Relaxed structures: R-3c Ga2O3(01-12) on R-3 ZnPtF6(01-12)

1 cell of Ga2O3(01-12) on 1 of ZnPtF6(01-12), with [2-1-10] along [2-1-10]; the film is strained by +1.2% and −2.0% in the plane and +0.7% along its normal. The learned potential PET-MAD placed the film on the substrate, for up to three pairs of terminations. DFT then relaxed up to 6 Å on each side of the interface, with the rest of the substrate held and the rest of the film rigid, and the same atoms of each slab alone.

The interface (30 F, 20 Ga, 30 O, 5 Pt and 5 Zn atoms), relaxed in r2SCAN+rVV10:
90
Lattice="4.8846 0 0 0 5.3852 0 0 0 50.4" pbc="T T F"
F 3.167 4.907 7.35
F 0.874 0.302 8.523
F 1.583 2.999 8.502
Pt 2.44 4.661 9.076
Zn 0.079 1.945 9.261
F 3.281 0.951 9.63
F 4.012 3.636 9.606
F 1.676 4.379 10.897
F 0.845 1.685 11.048
F 3.326 2.418 12.172
F 4.087 5.148 12.19
Zn 2.434 4.13 12.747
Pt 0.007 1.435 12.79
F 1.589 0.464 13.365
F 0.797 3.119 13.35
F 4.093 1.187 14.542
F 3.234 3.893 14.609
F 1.645 1.961 15.801
F 0.853 4.616 15.786
Zn 0 0.955 16.378
Pt 2.442 3.647 16.378
F 4.031 2.679 16.969
F 3.24 5.334 16.954
F 1.651 3.402 18.146
F 0.791 0.723 18.213
F 3.296 1.446 19.39
F 4.087 4.176 19.405
Zn 2.439 3.161 19.931
Pt 4.884 0.465 19.987
F 0.802 2.151 20.546
F 1.574 4.867 20.539
F 4.167 0.182 21.764
F 3.168 3.145 21.811
F 1.617 0.907 22.758
F 0.731 3.599 23.117
Pt 2.353 2.553 23.441
F 3.984 1.609 23.842
Zn 0.077 5.288 23.922
F 3.02 4.207 24.325
F 1.582 1.748 25.015
O 4.875 5.256 25.946
O 3.977 2.504 26.384
Ga 3.389 4.29 26.599
Ga 0.682 1.606 26.665
O 2.269 0.386 27.293
O 1.749 3.152 27.326
Ga 3.214 1.93 28.066
Ga 0.913 4.611 28.183
O 0.071 1.122 28.484
O 4.059 3.941 28.491
O 2.549 2.112 29.862
O 1.624 4.805 29.927
Ga 0.849 1.324 30.233
Ga 3.331 4.02 30.237
O 4.27 0.136 31.022
O 4.792 2.823 31.002
Ga 3.319 1.629 31.776
Ga 0.864 4.322 31.774
O 1.614 0.846 32.112
O 2.57 3.54 32.111
O 4.056 1.784 33.547
O 0.128 4.477 33.546
Ga 0.877 1.003 33.883
Ga 3.306 3.696 33.883
O 1.829 2.498 34.657
O 2.354 5.19 34.658
Ga 3.306 1.301 35.43
Ga 0.877 3.994 35.431
O 0.128 0.519 35.767
O 4.056 3.211 35.768
O 2.57 1.457 37.201
O 1.613 4.149 37.202
Ga 0.864 0.675 37.538
Ga 3.32 3.368 37.538
O 4.796 2.17 38.313
O 4.271 4.863 38.312
Ga 3.32 0.978 39.076
Ga 0.862 3.671 39.075
O 1.624 0.191 39.447
O 2.559 2.882 39.446
O 4.078 1.112 40.808
O 0.106 3.806 40.809
Ga 0.914 0.348 41.235
Ga 3.27 3.039 41.235
O 1.819 1.856 42.055
O 2.364 4.546 42.056
Ga 3.463 0.689 42.628
Ga 0.718 3.382 42.629
O 0.137 5.163 43.046
O 4.045 2.469 43.05

The strained slab of R-3c Ga2O3(01-12) alone (20 Ga and 30 O atoms), relaxed in r2SCAN+rVV10:
50
Lattice="4.8846 0 0 0 5.3852 0 0 0 30.24" pbc="T T F"
O 4.034 2.516 6.749
O 0.114 5.209 6.748
Ga 0.705 1.601 7.158
Ga 3.443 4.294 7.157
O 2.346 0.439 7.729
O 1.804 3.131 7.729
Ga 3.256 1.946 8.548
Ga 0.893 4.638 8.547
O 0.091 1.187 8.982
O 4.058 3.88 8.981
O 2.544 2.1 10.333
O 1.604 4.793 10.333
Ga 0.847 1.315 10.71
Ga 3.302 4.008 10.71
O 4.252 0.118 11.482
O 4.78 2.811 11.482
Ga 3.302 1.617 12.232
Ga 0.846 4.309 12.231
O 1.596 0.834 12.569
O 2.552 3.527 12.568
O 4.038 1.771 14.003
O 0.11 4.465 14.002
Ga 0.86 0.99 14.339
Ga 3.289 3.683 14.339
O 1.812 2.486 15.113
O 2.337 5.178 15.114
Ga 3.288 1.289 15.886
Ga 0.86 3.982 15.887
O 0.11 0.507 16.223
O 4.038 3.199 16.224
O 2.552 1.444 17.657
O 1.596 4.136 17.658
Ga 0.846 0.663 17.994
Ga 3.302 3.355 17.994
O 4.779 2.157 18.769
O 4.254 4.85 18.769
Ga 3.303 0.965 19.532
Ga 0.845 3.658 19.531
O 1.607 0.178 19.903
O 2.542 2.869 19.902
O 4.061 1.1 21.265
O 0.089 3.794 21.265
Ga 0.896 0.336 21.691
Ga 3.252 3.027 21.691
O 1.802 1.844 22.511
O 2.346 4.534 22.512
Ga 3.445 0.677 23.084
Ga 0.701 3.369 23.085
O 4.027 2.456 23.507
O 0.12 5.151 23.502
